Relaxed structures: Ag(111) on Ta2O5(100) (B-type pentoxide structure)

The metal film is strained to fit the substrate, and the learned potential PET-MAD placed it. DFT then relaxed the substrate's upper half and the film's two nearest planes, with the rest of the film rigid.

The substrate's slab alone (80 O and 32 Ta atoms), relaxed in r2SCAN+rVV10:
112
Lattice="4.8457 5.5122 0 -9.6915 11.0245 0 0 0 31.9771" pbc="T T F"
O 0.146 0.429 5.5
O -0.143 3.185 5.5
O -4.699 5.942 5.5
O 0.147 5.942 5.5
O -4.989 8.697 5.5
O -0.143 8.697 5.5
O -4.699 11.454 5.5
O -4.989 14.21 5.5
Ta -1.078 1.677 6.302
O -2.555 2.927 6.341
O 2.29 2.927 6.341
Ta -3.766 4.433 6.303
Ta 1.079 4.433 6.303
O -2.287 5.682 6.339
O 2.558 5.682 6.339
Ta -5.923 7.189 6.302
Ta -1.078 7.189 6.302
O -7.401 8.439 6.341
O -2.555 8.439 6.341
Ta -8.612 9.945 6.303
Ta -3.766 9.945 6.303
O -7.133 11.194 6.339
O -2.287 11.194 6.339
Ta -5.924 12.701 6.302
O -0.487 1.773 8.094
O 0.487 4.529 8.094
O -5.333 7.285 8.094
O -0.487 7.285 8.094
O -4.359 10.042 8.094
O 0.487 10.042 8.094
O -5.333 12.797 8.094
O -4.359 15.554 8.094
O -2.145 3.645 9.439
O 2.701 3.645 9.439
O -2.701 6.401 9.439
O 2.145 6.401 9.439
O -6.991 9.157 9.439
O -2.145 9.157 9.439
O -7.547 11.913 9.439
O -2.701 11.913 9.439
Ta -1.196 2.117 9.828
Ta -3.649 4.873 9.827
Ta 1.196 4.873 9.827
Ta -6.042 7.629 9.828
Ta -1.196 7.629 9.828
Ta -8.495 10.385 9.827
Ta -3.649 10.385 9.827
Ta -6.042 13.141 9.828
O 0.35 3.076 10.637
O -0.35 5.832 10.637
O 4.496 5.832 10.637
O -4.496 8.588 10.637
O 0.35 8.588 10.637
O -5.196 11.344 10.637
O -0.35 11.344 10.637
O -4.495 14.1 10.637
O -2.773 4.767 11.747
O 2.073 4.767 11.747
O -2.073 7.523 11.747
O 2.773 7.523 11.747
O -7.619 10.279 11.747
O -2.773 10.279 11.747
O -6.918 13.035 11.747
O -2.073 13.035 11.747
Ta 1.227 2.971 12.556
Ta -1.227 5.727 12.556
Ta 3.619 5.727 12.556
Ta -3.619 8.483 12.556
Ta 1.227 8.483 12.556
Ta -6.072 11.24 12.556
Ta -1.227 11.24 12.556
Ta -3.619 13.995 12.556
O 0.277 1.443 12.945
O -0.277 4.199 12.945
O -4.568 6.955 12.945
O 0.277 6.955 12.945
O -5.123 9.711 12.945
O -0.277 9.711 12.945
O -4.568 12.467 12.945
O -5.123 15.224 12.945
O -2.909 3.311 14.289
O 1.937 3.311 14.289
O -1.936 6.067 14.289
O 2.91 6.067 14.289
O -7.755 8.824 14.289
O -2.909 8.824 14.289
O -6.782 11.58 14.289
O -1.936 11.58 14.289
O -0.132 2.155 16.042
O 0.135 4.912 16.042
O -4.978 7.668 16.042
O -0.132 7.668 16.042
O -4.711 10.424 16.042
O 0.135 10.424 16.042
O -4.978 13.18 16.042
O -4.71 15.937 16.042
Ta 1.345 3.406 16.079
Ta -1.344 6.162 16.079
Ta 3.502 6.162 16.079
Ta -3.5 8.918 16.079
Ta 1.345 8.918 16.079
Ta -6.189 11.674 16.079
Ta -1.344 11.674 16.079
Ta -3.5 14.431 16.079
O -2.276 4.653 16.882
O 2.569 4.653 16.882
O -2.566 7.409 16.882
O 2.28 7.409 16.882
O -7.122 10.165 16.882
O -2.276 10.165 16.882
O -7.412 12.921 16.882
O -2.566 12.921 16.882

The strained film alone (60 Ag atoms), relaxed in r2SCAN+rVV10:
60
Lattice="4.8457 5.5122 0 -9.6915 11.0245 0 0 0 31.9771" pbc="T T F"
Ag -1.447 2.581 19.168
Ag 1.46 2.949 19.168
Ag -3.385 4.786 19.168
Ag -0.478 5.154 19.168
Ag 2.429 5.521 19.168
Ag -5.324 6.991 19.168
Ag -2.416 7.359 19.168
Ag 0.491 7.726 19.168
Ag -7.262 9.196 19.168
Ag -4.355 9.564 19.168
Ag -1.447 9.931 19.168
Ag -9.2 11.401 19.168
Ag -6.293 11.769 19.168
Ag -3.385 12.136 19.168
Ag -5.324 14.341 19.168
Ag -0.068 3.535 21.522
Ag 2.84 3.902 21.522
Ag -2.006 5.74 21.522
Ag 0.902 6.107 21.522
Ag 3.809 6.475 21.522
Ag -3.944 7.945 21.522
Ag -1.037 8.312 21.522
Ag 1.871 8.68 21.522
Ag -5.882 10.15 21.522
Ag -2.975 10.517 21.522
Ag -0.068 10.885 21.522
Ag -7.821 12.355 21.522
Ag -4.913 12.722 21.522
Ag -2.006 13.09 21.522
Ag -3.944 15.294 21.522
Ag 0.356 1.913 23.861
Ag -1.582 4.118 23.861
Ag 1.325 4.486 23.861
Ag 4.233 4.853 23.861
Ag -3.521 6.323 23.861
Ag -0.613 6.691 23.861
Ag 2.294 7.058 23.861
Ag -5.459 8.528 23.861
Ag -2.551 8.895 23.861
Ag 0.356 9.263 23.861
Ag -7.397 10.733 23.861
Ag -4.49 11.1 23.861
Ag -1.582 11.468 23.861
Ag -6.428 13.305 23.861
Ag -3.521 13.673 23.861
Ag -1.259 2.526 26.213
Ag 1.648 2.893 26.213
Ag -3.197 4.731 26.213
Ag -0.29 5.098 26.213
Ag 2.617 5.466 26.213
Ag -5.136 6.936 26.213
Ag -2.228 7.303 26.213
Ag 0.679 7.671 26.213
Ag -7.074 9.14 26.213
Ag -4.167 9.508 26.213
Ag -1.259 9.875 26.213
Ag -9.012 11.345 26.213
Ag -6.105 11.713 26.213
Ag -3.197 12.08 26.213
Ag -5.136 14.285 26.213
